Relaxed crystal structures

CuHgPCl (I4/mmm), relaxed in r2SCAN+rVV10:
{"group": "I4/mmm", "cell": {"a": 3.63, "c": 25.474}, "sites": [["Cu", "4e", 0, 0, 0.1517], ["Hg", "4e", 0, 0, 0.3629], ["P", "4e", 0, 0, 0.2394], ["Cl", "4e", 0, 0, 0.0658]]}

CuHgPCl (C2/m), relaxed in r2SCAN+rVV10:
{"group": "C2/m", "cell": {"a": 11.076, "b": 3.964, "c": 10.366, "beta": 128.94}, "sites": [["Cu", "4i", 0.3127, 0, -0.0069], ["Hg", "4i", 0.2623, 0, 0.3347], ["P", "4i", 0.1224, 0, 0.0425], ["Cl", "4i", 0.4374, 0, 0.6384]]}

CuHgPCl (C2/m), relaxed in r2SCAN+rVV10:
{"group": "C2/m", "cell": {"a": 10.427, "b": 5.255, "c": 8.902, "beta": 116.21}, "sites": [["Cu", "4e", 0.25, 0.25, 0], ["Hg", "4i", 0.0907, 0, 0.3489], ["P", "4i", -0.0684, 0, 0.0633], ["Cl", "4i", 0.2305, 0, 0.6472]]}

CuHgPCl (P21/c), relaxed in r2SCAN+rVV10:
{"group": "P2_1/a", "cell": {"a": 9.369, "b": 6.7, "c": 5.726, "beta": 104.54}, "sites": [["Cu", "4e", 0.1079, 0.0981, 0.49], ["Hg", "4e", 0.2594, 0.2155, -0.007], ["P", "4e", -0.0599, 0.0275, 0.1421], ["Cl", "4e", 0.1653, 0.4364, 0.4542]]}

CuHgPCl (C2/m), relaxed in r2SCAN+rVV10:
{"group": "C2/m", "cell": {"a": 9.279, "b": 7.125, "c": 5.938, "beta": 112.21}, "sites": [["Cu", "4i", 0.1253, 0, 0.4894], ["Hg", "4e", 0.25, 0.25, 0], ["P", "4i", -0.0619, 0, 0.1299], ["Cl", "4i", 0.3751, 0, 0.6484]]}

CuHgPCl (P21/c), relaxed in r2SCAN+rVV10:
{"group": "P2_1/a", "cell": {"a": 5.645, "b": 7.544, "c": 8.2, "beta": 104.87}, "sites": [["Cu", "4e", 0.5517, 0.1414, -0.0427], ["Hg", "4e", 0.2019, 0.0989, 0.331], ["P", "4e", 0.1706, 0.0846, 0.0359], ["Cl", "4e", 0.2731, 0.1051, 0.6366]]}

CuHgPCl (P21/c), relaxed in r2SCAN+rVV10:
{"group": "P2_1/a", "cell": {"a": 8.355, "b": 9.156, "c": 4.158, "beta": 94.12}, "sites": [["Cu", "4e", 0.229, 0.0589, 0.6104], ["Hg", "4e", 0.2196, 0.2967, 0.0032], ["P", "4e", 0.1261, 0.0255, 0.0888], ["Cl", "4e", 0.4633, 0.1733, 0.4881]]}

CuHgPCl (I41/amd), relaxed in r2SCAN+rVV10:
{"group": "I4_1/amd", "origin": 2, "cell": {"a": 13.992, "c": 8.775}, "sites": [["Cu", "16h", 0, 0.1273, 0.2517], ["Hg", "16g", 0.1246, 0.3746, 0.875], ["P", "16h", 0, 0.0054, 0.8732], ["Cl", "16h", 0, 0.1296, 0.5247]]}

CuHgPCl (P21/c), relaxed in r2SCAN+rVV10:
{"group": "P2_1/a", "cell": {"a": 6.768, "b": 9.057, "c": 5.68, "beta": 90.04}, "sites": [["Cu", "4e", 0.0958, 0.1085, 0.5529], ["Hg", "4e", 0.2064, 0.2642, 0.1122], ["P", "4e", -0.0283, 0.0616, 0.1645], ["Cl", "4e", 0.429, 0.1676, 0.6308]]}

CuHgPCl (C2/m), relaxed in r2SCAN+rVV10:
{"group": "C2/m", "cell": {"a": 10.381, "b": 3.843, "c": 89.683, "beta": 91.55}, "sites": [["P", "4i", 0.1752, 0, 0.0153], ["P", "4i", -0.0149, 0, 0.0231], ["P", "4i", 0.3356, 0, 0.0537], ["P", "4i", 0.1454, 0, 0.0614], ["P", "4i", 0.4956, 0, 0.0921], ["P", "4i", 0.3053, 0, 0.1], ["P", "4i", 0.6518, 0, 0.1303], ["P", "4i", 0.4624, 0, 0.1383], ["P", "4i", 0.816, 0, 0.1687], ["P", "4i", 0.6293, 0, 0.1778], ["Cu", "4i", 0.3715, 0, 0.0285], ["Cu", "4i", -0.2112, 0, 0.0099], ["Cu", "4i", 0.5316, 0, 0.067], ["Cu", "4i", -0.0506, 0, 0.0483], ["Cu", "4i", 0.6915, 0, 0.1051], ["Cu", "4i", 0.1094, 0, 0.0866], ["Cu", "4i", 0.8468, 0, 0.1438], ["Cu", "4i", 0.2665, 0, 0.1251], ["Cu", "4i", 1.0235, 0, 0.1772], ["Cu", "4i", 0.4221, 0, 0.1637], ["Hg", "4i", 0.6514, 0, 0.2045], ["Hg", "4i", 0.9451, 0, 0.2378], ["Hg", "4i", 0.9522, 0, 0.2664], ["Hg", "4i", 0.6657, 0, 0.2998], ["Hg", "4i", 0.6729, 0, 0.3284], ["Hg", "4i", 0.9751, 0, 0.3618], ["Hg", "4i", 0.9824, 0, 0.3904], ["Hg", "4i", 0.6964, 0, 0.4238], ["Hg", "4i", 0.7029, 0, 0.4524], ["Hg", "4i", 1.0065, 0, 0.4858], ["Cl", "4i", 0.6589, 0, 0.232], ["Cl", "4i", 0.929, 0, 0.2102], ["Cl", "4i", 0.9496, 0, 0.2939], ["Cl", "4i", 0.6683, 0, 0.2723], ["Cl", "4i", 0.6885, 0, 0.3559], ["Cl", "4i", 0.9594, 0, 0.3343], ["Cl", "4i", 0.9801, 0, 0.4179], ["Cl", "4i", 0.6986, 0, 0.3963], ["Cl", "4i", 0.7174, 0, 0.4799], ["Cl", "4i", 0.9898, 0, 0.4583]]}

CuHgPCl (C2/m), relaxed in r2SCAN+rVV10:
{"group": "C2/m", "cell": {"a": 11.718, "b": 3.419, "c": 9.744, "beta": 122.41}, "sites": [["P", "4i", 0.3229, 0, 0.0353], ["Hg", "4i", 0.439, 0, 0.3409], ["Cu", "4i", 0.6071, 0, 0.1312], ["Cl", "4i", 0.1537, 0, 0.3091]]}

CuHgPCl (C2/m), relaxed in r2SCAN+rVV10:
{"group": "C2/m", "cell": {"a": 16.262, "b": 3.364, "c": 7.583, "beta": 114.26}, "sites": [["P", "4i", 0.2876, 0, 0.0952], ["Hg", "4i", 0.4258, 0, 0.0296], ["Cu", "4i", 0.296, 0, 0.3841], ["Cl", "4i", 0.1427, 0, 0.3848]]}

CuPCl (C2/m), relaxed in r2SCAN+rVV10:
{"group": "C2/m", "cell": {"a": 10.102, "b": 3.425, "c": 7.967, "beta": 110.51}, "sites": [["P", "4i", 0.3154, 0, 0], ["Cu", "4i", 0.5466, 0, 0.1687], ["Cl", "4i", 0.0993, 0, 0.3581]]}

CuHgPCl (Cmmm), relaxed in r2SCAN+rVV10:
{"group": "Cmmm", "cell": {"a": 3.398, "b": 10.173, "c": 10.815}, "sites": [["Cu", "4k", 0, 0, 0.3857], ["Hg", "4i", 0, 0.1354, 0], ["P", "4j", 0, 0.1854, 0.5], ["Cl", "4l", 0, 0.5, 0.2457]]}

CuHgPCl (P2/m), relaxed in r2SCAN+rVV10:
{"group": "P2/m", "cell": {"a": 9.754, "b": 3.41, "c": 10.507, "beta": 108.2}, "sites": [["Cu", "2m", 0.0031, 0, 0.1264], ["Cu", "2n", 0.4452, 0.5, 0.5853], ["Hg", "2m", 0.4083, 0, 0.0685], ["Hg", "2n", 0.1026, 0.5, 0.4429], ["P", "2m", 0.2351, 0, 0.2015], ["P", "2n", 0.3107, 0.5, 0.345], ["Cl", "2m", 0.3389, 0, 0.6672], ["Cl", "2n", 0.1473, 0.5, 0.8672]]}

CuHgPCl (I41/amd), relaxed in r2SCAN+rVV10:
{"group": "I4_1/amd", "origin": 2, "cell": {"a": 16.159, "c": 6.163}, "sites": [["Cu", "16h", 0, 0.0643, 0.4008], ["Hg", "16g", 0.1128, 0.3628, 0.875], ["P", "16h", 0, 0.0367, 0.8436], ["Cl", "16g", 0.3736, 0.6236, 0.875]]}

CuHgPCl (P-1), relaxed in r2SCAN+rVV10:
{"group": "P-1", "cell": {"a": 3.492, "b": 9.772, "c": 29.195, "alpha": 89.91, "beta": 90.63, "gamma": 99.94}, "sites": [["Cu", "2i", 0.0005, 0.3434, 0.303], ["Cu", "2i", 0.0573, 0.4933, 0.1554], ["Cu", "2i", 0.1074, 0.9909, 0.6866], ["Cu", "2i", 0.1654, 0.6838, 0.2949], ["Cu", "2i", 0.2299, 0.8313, 0.1479], ["Cu", "2i", 0.4694, 0.1773, 0.1366], ["Hg", "2i", 0.1392, 0.6772, 0.5426], ["Hg", "2i", 0.1451, 0.1788, 0.5593], ["Hg", "2i", 0.2016, 0.1335, 0.9979], ["Hg", "2i", 0.281, 0.6195, 0.0027], ["Hg", "2i", 0.3834, 0.0663, 0.4511], ["Hg", "2i", 0.407, 0.5607, 0.4411], ["P", "2i", 0.1431, 0.9721, 0.7595], ["P", "2i", 0.2609, 0.1593, 0.8048], ["P", "2i", 0.3426, 0.3209, 0.752], ["P", "2i", 0.4159, 0.1523, 0.2091], ["P", "2i", 0.4377, 0.5022, 0.7973], ["P", "2i", 0.4926, 0.3364, 0.2556], ["Cl", "2i", -0.0461, 0.5275, 0.3522], ["Cl", "2i", 0.0348, 0.3082, 0.1036], ["Cl", "2i", 0.0258, 0.3486, 0.9006], ["Cl", "2i", 0.0455, 0.1898, 0.363], ["Cl", "2i", 0.3372, 0.8728, 0.3454], ["Cl", "2i", 0.4408, 0.9876, 0.0907]]}

CuPCl (Cmcm), relaxed in r2SCAN+rVV10:
{"group": "Cmcm", "cell": {"a": 3.481, "b": 19.105, "c": 3.456}, "sites": [["P", "4c", 0, 0.0368, 0.25], ["Cu", "4c", 0, 0.6085, 0.25], ["Cl", "4c", 0, 0.3182, 0.25]]}
